Relaxed crystal structures

MoFeCoP (I-42m), relaxed in PBE:
{"group": "I-42m", "cell": {"a": 9.136, "c": 4.692}, "sites": [["Mo", "8f", 0.348, 0, 0], ["Fe", "8i", 0.0942, 0.0942, 0.2071], ["Co", "8i", 0.2093, 0.2093, 0.6962], ["P", "8g", 0.2695, 0, 0.5]]}
